Relaxed structures from a DFT study of a free-standing 1.11 nm thick (111) film of Ir (Fm-3m); 5 atomic layers

They can include metastable forms, forms that only their symmetry keeps from distorting, and reference structures, such as a clean host or a free molecule. Many lattices were held, and may come from another functional.

A film (5 Ir atoms), relaxed in PBEsol:
5
Lattice="2.724 0 0 1.362 2.3591 0 0 0 23.9" pbc="T T F"
Ir 1.362 0.786 7.591
Ir 0 0 9.749
Ir 2.724 1.573 11.95
Ir 1.362 0.786 14.151
Ir 0 0 16.309

A film (5 Ir atoms, net moment 0.5 μB), relaxed in r2SCAN:
5
Lattice="2.724 0 0 1.362 2.3591 0 0 0 23.9" pbc="T T F"
Ir 1.362 0.786 7.554
Ir 0 0 9.728
Ir 2.724 1.573 11.95
Ir 1.362 0.786 14.172
Ir 0 0 16.346
